Relaxed surfaces of Cs2Cd3S4 (Ibam)

Miller indices refer to the conventional cell with roughly a = 6.2 Å, b = 24.0 Å, c = 14.3 Å. A slab's termination, or an adsorbate's site, needn't be the most stable one. Unless it was free, the lattice is the bulk crystal's, which may come from another functional.

A (010) slab (12 Cd, 8 Cs and 16 S atoms), relaxed in r2SCAN:
36
Lattice="6.2141 0 0 0 14.3449 0 0 0 27.5268" pbc="T T F"
Cs 1.556 0 9.009
Cs 4.659 7.172 9.009
S 4.66 1.947 9.44
S 1.554 5.226 9.44
S 1.554 9.119 9.44
S 4.66 12.398 9.44
Cd 0 3.586 10.368
Cd 3.107 3.586 10.364
Cd 0 10.759 10.368
Cd 3.107 10.759 10.364
S 1.553 2.185 12.25
S 4.661 4.987 12.25
S 4.661 9.358 12.25
S 1.553 12.16 12.25
Cs 4.662 0 12.296
Cs 1.552 7.172 12.296
Cd 0 3.586 13.763
Cd 3.107 3.586 13.763
Cd 0 10.759 13.763
Cd 3.107 10.759 13.763
Cs 1.552 0 15.231
Cs 4.662 7.172 15.231
S 4.661 2.185 15.277
S 1.553 4.987 15.277
S 1.553 9.358 15.277
S 4.661 12.16 15.277
Cd 0 3.586 17.158
Cd 3.107 3.586 17.163
Cd 0 10.759 17.158
Cd 3.107 10.759 17.163
S 1.554 1.947 18.087
S 4.66 5.226 18.087
S 4.66 9.119 18.087
S 1.554 12.398 18.087
Cs 4.659 0 18.518
Cs 1.556 7.172 18.518

A (143) slab (48 Cd, 32 Cs and 64 S atoms), relaxed in r2SCAN:
144
Lattice="14.35 0 0 -3.1334 23.313 0 0 0 28.0762" pbc="T T F"
Cd 3.599 2.613 8.566
S 1.702 4.343 8.706
Cd -1.567 11.747 8.732
Cd 8.296 19.89 8.714
Cd 6.587 5.883 8.78
Cd 9.338 8.414 8.796
S 4.627 7.38 8.932
S 0.819 11.737 8.936
Cd 1.274 14.15 8.934
S 6.594 21.836 8.897
S 9.008 6.025 8.972
S 12.745 1.658 9.118
Cs 1.08 8.21 9.147
S 11.764 9.319 9.059
S 7.812 10.377 9.119
Cs 4.343 11.194 9.089
S 10.969 13.421 9.089
S 0.132 16.366 9.055
Cs 9.28 2.266 9.34
Cs 12.524 5.186 9.28
Cs 7.331 14.318 9.265
S 3.717 14.671 9.304
S 3.076 19.351 9.273
Cs -0.418 20.162 9.305
S 2.705 0.515 9.406
S 5.742 3.557 9.372
Cs 10.865 17.047 9.413
S 7.199 17.83 9.423
Cs 3.065 22.849 9.361
S 10.453 20.712 9.52
Cd 2.711 16.918 9.598
Cd 0.796 2.147 9.848
Cd 10.095 11.166 9.867
Cd 5.514 19.712 9.976
Cd 8.823 22.639 9.953
Cd 3.548 5.257 10.107
Cd 4.96 7.89 11.372
Cd 12.599 1.912 11.642
Cd -0.079 16.538 11.578
Cd 7.71 10.707 11.72
Cd 10.915 13.612 11.699
Cd 2.659 19.353 11.851
S 2.977 9.586 11.975
S 10.939 3.836 12.205
S -0.27 6.844 12.232
S 5.936 12.452 12.211
Cs 5.709 16.348 12.315
S -1.821 18.37 12.323
S 1.533 21.576 12.293
S 7.628 1.146 12.408
Cs -0.597 10.553 12.443
S 9.346 15.547 12.393
Cs -2.197 22.208 12.425
Cs 4.097 1.898 12.532
S 0.531 2.641 12.513
Cs 7.449 4.779 12.535
S 3.937 5.728 12.541
Cs 10.518 7.571 12.528
S 10.141 11.272 12.471
Cs 2.504 13.397 12.46
S 2.234 16.966 12.479
Cs 8.878 19.303 12.522
S -1.088 14.274 12.619
S 5.194 19.876 12.574
S 8.553 23.057 12.598
S 6.863 8.586 12.835
Cd 4.067 22.05 13.025
Cd 2.13 7.439 13.111
Cd 13.248 4.521 13.199
Cd 10.005 1.597 13.272
Cd 11.678 16.177 13.287
Cd 4.876 10.308 13.459
Cd 6.34 13.005 14.618
Cd -0.461 7.136 14.789
Cd 1.211 21.716 14.804
Cd -2.032 18.792 14.877
Cd 9.086 15.874 14.965
Cd 7.15 1.263 15.051
S 4.353 14.727 15.241
S 2.663 0.256 15.478
S 6.022 3.437 15.502
S 12.305 9.039 15.457
Cs 0.698 15.742 15.548
S 7.28 17.585 15.535
Cs 3.767 18.534 15.541
Cs 7.119 21.415 15.545
Cs 2.339 4.01 15.554
S 8.983 6.347 15.597
Cs 8.712 9.916 15.616
S 1.076 12.041 15.605
Cs 11.814 12.76 15.633
S 10.686 20.672 15.563
Cs 13.414 1.105 15.651
S 1.871 7.766 15.683
S 3.589 22.167 15.668
S 9.684 1.737 15.784
S 13.038 4.943 15.753
Cs 5.507 6.965 15.761
S 11.486 16.469 15.844
S 5.281 10.861 15.865
S 0.277 19.477 15.871
S 8.24 13.727 16.102
Cd 8.557 3.96 16.225
Cd 0.301 9.701 16.377
Cd 3.507 12.606 16.356
Cd -1.382 21.401 16.434
Cd 11.295 6.775 16.499
Cd 6.257 15.423 16.705
Cd 7.668 18.056 17.969
Cd 2.394 0.674 18.123
Cd 5.703 3.601 18.1
Cd 1.121 12.147 18.209
Cd 10.421 21.166 18.228
Cd 8.505 6.395 18.478
S 0.764 2.601 18.556
Cs 8.151 0.464 18.716
S 4.017 5.483 18.653
Cs 0.352 6.266 18.663
S 5.475 19.756 18.705
Cs 1.936 21.047 18.736
S 8.512 22.798 18.671
Cs 11.635 3.151 18.771
S 8.141 3.962 18.803
S 7.5 8.642 18.772
Cs 3.886 8.995 18.812
Cs -1.308 18.127 18.796
Cs 10.137 15.103 18.929
S 11.084 6.947 19.021
S 0.248 9.892 18.987
Cs 6.874 12.119 18.987
S 3.405 12.936 18.958
S -0.547 13.994 19.017
S -1.529 21.655 18.959
Cd 9.942 9.163 19.142
S 10.398 11.576 19.14
S 6.589 15.933 19.144
S 2.208 17.288 19.104
S 4.623 1.477 19.179
Cd 12.783 11.566 19.344
Cd 1.879 14.899 19.281
Cd 4.629 17.43 19.296
Cd 2.92 3.423 19.362
S 9.515 18.97 19.37
Cd 7.617 20.7 19.51

A (011) slab (12 Cd, 8 Cs and 16 S atoms), relaxed in r2SCAN with the first 14 atoms held:
36
Lattice="6.2141 0 0 3.1071 14.0096 0 0 0 28.3704" pbc="T T F"
Cd 3.107 13.205 11.971
S 8.006 11.075 12.446
Cs 1.716 7.488 12.738
S 1.52 3.844 13.07
Cd 3.107 1.836 13.545
Cd 6.214 1.836 13.545
S 4.627 13.838 14.019
Cs 4.823 10.194 14.351
S 4.899 6.606 14.644
Cd 6.214 4.476 15.118
S 4.694 2.374 15.536
Cs 7.782 12.687 15.837
S 8.006 8.937 16.033
Cd 3.107 6.624 16.398
Cs 7.61 13.509 8.378
S 7.497 10.213 8.515
Cd 6.777 7.937 9.187
S 1.287 5.723 9.509
S 4.459 12.688 9.865
Cs 1.524 2.477 9.951
Cd 3.167 10.33 10.141
Cd 6.193 10.969 10.687
S 4.898 8.739 10.966
Cs 4.535 5.218 11.214
S 4.696 1.328 11.509
Cd 6.254 7.359 16.912
S 1.333 5.001 17.219
Cs 1.567 1.356 17.254
S 4.501 11.699 17.723
Cd 3.023 9.438 18.27
S 4.406 7.369 18.556
Cs 4.525 3.976 18.893
S 4.341 0.19 19.228
Cd 6.347 11.835 19.304
Cd 2.998 12.547 19.544
S 8.08 10.421 20.317

A (112) slab (36 Cd, 24 Cs and 48 S atoms), relaxed in r2SCAN with the first 42 atoms held:
108
Lattice="14.35 0 0 4.4892 16.2173 0 0 0 30.2089" pbc="T T F"
Cs 5.323 6.933 12.618
S 1.988 0.471 12.721
Cd 11.212 6.026 12.8
Cd 6.282 14.135 12.8
S 11.016 3.473 12.879
Cs 12.171 13.229 12.981
S 8.923 7.069 13.288
Cd 8.634 4.459 13.388
Cd 3.704 12.568 13.388
Cs 14.629 3.752 13.668
S 3.407 10.054 13.68
S 15.69 13.463 13.705
S 6.165 0.259 13.845
Cd 5.794 2.732 14.037
Cd 15.213 10.84 14.037
Cs 7.116 10.291 14.258
S 3.891 4.274 14.579
S 12.843 6.913 14.566
Cs 9.651 0.59 14.682
Cd 10.539 7.998 15.104
S 10.721 10.595 15.076
S 5.427 13.511 15.133
Cd 5.609 16.107 15.104
Cs 16.358 7.298 15.526
S 13.166 0.975 15.643
S 7.768 3.615 15.63
Cs 9.032 13.815 15.951
Cd 5.865 5.156 16.172
Cd 15.285 13.265 16.172
S 5.494 7.629 16.364
Cs 11.38 4.136 16.541
S 14.808 10.642 16.504
S 12.741 14.051 16.529
Cd 3.025 3.429 16.821
Cd 12.444 11.538 16.821
S 2.736 0.819 16.921
Cs 3.977 10.877 17.228
S 14.993 4.416 17.33
Cd 14.797 1.862 17.409
Cd 9.867 9.971 17.409
S 9.671 7.417 17.488
Cs 6.336 0.956 17.591
S 16.782 15.938 8.346
Cd 12.909 2.077 8.401
S 10.612 3.289 8.543
Cs 13.442 9.454 8.515
S 4.791 6.231 8.883
S 2.639 9.477 9.09
Cd 10.205 0.912 9.185
Cd 5.055 8.711 9.151
Cs 5.948 15.949 9.188
S 11.978 12.345 9.339
Cs 8.385 5.898 9.527
Cd 2.58 6.908 9.621
Cd 11.19 14.531 9.586
S 5.172 0.215 9.9
Cs 15.424 13.066 9.858
S 14.374 3.138 10.041
S 7.11 9.522 10.156
Cd 12.073 4.187 10.478
S 12.027 6.789 10.485
Cd 6.678 11.811 10.747
Cs 3.486 3.371 10.758
S 13.424 15.892 10.853
S 4.633 13.213 11.037
Cd 7.1 1.246 11.397
Cs 10.367 9.973 11.381
Cd 16.555 9.382 11.57
S 6.807 3.693 11.782
S 16.103 6.711 11.931
S 14.072 10.159 11.93
Cs 12.743 0.253 12.052
S 8.495 13.06 12.147
Cd 13.741 7.653 12.219
Cd 8.85 15.737 12.223
Cd 12.268 0.235 17.99
Cd 7.298 8.369 17.986
S 7.653 11.046 18.062
Cs 13.266 7.635 18.157
S 9.906 1.177 18.277
S 16.426 13.946 18.279
S 4.852 4.195 18.427
Cd 13.944 14.723 18.639
Cd 4.559 6.642 18.812
Cs 5.781 14.133 18.828
S 11.515 10.893 19.172
S 2.725 8.213 19.356
Cs 8.173 4.517 19.451
Cd 9.47 12.295 19.462
S 13.982 1.099 19.724
Cd 13.936 3.701 19.731
S 9.039 14.583 20.053
S 11.635 4.75 20.168
S 6.487 7.673 20.309
Cs 15.074 11.04 20.351
Cd 9.079 0.98 20.588
Cd 4.958 9.574 20.623
Cs 3.274 1.99 20.682
S 4.17 11.76 20.87
Cd 15.804 6.977 21.024
Cs 10.2 8.157 21.021
S 13.509 14.628 21.119
Cd 11.093 15.394 21.058
S 6.868 1.657 21.326
S 15.397 4.6 21.666
Cs 17.057 14.652 21.694
Cd 13.1 5.811 21.808
S 13.717 8.167 21.863
